Relaxed structures: LiAgScAlSe4

The Al and Ag atoms of LiAgScAlSe4 were arranged in different patterns on the sites that they share. All patterns used one cell of 16 atoms with 4 of these sites, and the atoms and the lattice relaxed.

LiAgScAlSe4 (C2), relaxed in HSE06 (VASP):
{"group": "C2", "cell": {"a": 8.473, "b": 11.355, "c": 5.987, "beta": 134.93}, "sites": [["Ag", "2b", 0, 0.7496, 0.5], ["Al", "2b", 0, 0.2502, 0.5], ["Li", "2a", 0, 0.9998, 0], ["Sc", "2a", 0, 0.5003, 0], ["Se", "4c", 0.2269, 0.1264, 0.9566], ["Se", "4c", 0.2297, 0.3737, 0.502]]}

LiAgScAlSe4 (C2), relaxed in PBEsol (Quantum ESPRESSO):
{"group": "C2", "cell": {"a": 8.342, "b": 11.36, "c": 5.898, "beta": 134.99}, "sites": [["Ag", "2b", 0, 0.2501, 0.5], ["Al", "2b", 0, 0.7499, 0.5], ["Li", "2a", 0, 0, 0], ["Sc", "2a", 0, 0.4999, 0], ["Se", "4c", 0.2302, 0.8733, 0.4947], ["Se", "4c", 0.2355, 0.6267, 0.9658]]}

LiAgScAlSe4 (C2), relaxed in r2SCAN (VASP):
{"group": "C2", "cell": {"a": 8.448, "b": 11.363, "c": 5.973, "beta": 134.99}, "sites": [["Ag", "2b", 0, 0.2498, 0.5], ["Al", "2b", 0, 0.75, 0.5], ["Li", "2a", 0, 0.0004, 0], ["Sc", "2a", 0, 0.4999, 0], ["Se", "4c", 0.2275, 0.8733, 0.4962], ["Se", "4c", 0.231, 0.6267, 0.9585]]}

LiAgScAlSe4 (Aem2), relaxed in PBEsol (Quantum ESPRESSO):
{"group": "Aem2", "cell": {"a": 8.313, "b": 8.102, "c": 11.786}, "sites": [["Ag", "4b", 0.5, 0, 0.0076], ["Al", "4a", 0, 0, 0.486], ["Li", "4c", 0.2446, 0.25, 0.7478], ["Sc", "4c", 0.2493, 0.25, 0.249], ["Se", "4c", 0.0027, 0.25, 0.6084], ["Se", "4c", 0.4977, 0.25, 0.6439], ["Se", "8d", 0.2398, 0.0052, 0.8786]]}

LiAgScAlSe4 (Aem2), relaxed in r2SCAN (VASP):
{"group": "Aem2", "cell": {"a": 8.425, "b": 8.142, "c": 11.872}, "sites": [["Ag", "4b", 0.5, 0, 0.0059], ["Al", "4a", 0, 0, 0.4867], ["Li", "4c", 0.2471, 0.25, 0.7475], ["Sc", "4c", 0.2483, 0.25, 0.2492], ["Se", "4c", 0.0027, 0.25, 0.6075], ["Se", "4c", 0.4998, 0.25, 0.1457], ["Se", "8d", 0.2345, 0.005, 0.8788]]}

LiAgScAlSe4 (Ama2), relaxed in PBEsol (Quantum ESPRESSO):
{"group": "Ama2", "cell": {"a": 8.157, "b": 8.348, "c": 11.653}, "sites": [["Ag", "4a", 0, 0, 0.4847], ["Al", "4a", 0, 0, 0.0221], ["Li", "4b", 0.25, 0.2407, 0.7468], ["Sc", "4b", 0.25, 0.2457, 0.2564], ["Se", "4b", 0.25, 0.0016, 0.8967], ["Se", "4b", 0.25, 0.4888, 0.8525], ["Se", "8c", 0.0006, 0.2487, 0.1204]]}

LiAgScAlSe4 (Ama2), relaxed in r2SCAN (VASP):
{"group": "Ama2", "cell": {"a": 8.177, "b": 8.417, "c": 11.868}, "sites": [["Ag", "4a", 0, 0, 0.4924], ["Al", "4a", 0, 0, 0.0161], ["Li", "4b", 0.25, 0.2534, 0.749], ["Sc", "4b", 0.25, 0.2444, 0.2528], ["Se", "4b", 0.25, 0.0022, 0.8926], ["Se", "4b", 0.25, 0.4971, 0.858], ["Se", "8c", 0.0017, 0.26, 0.6195]]}
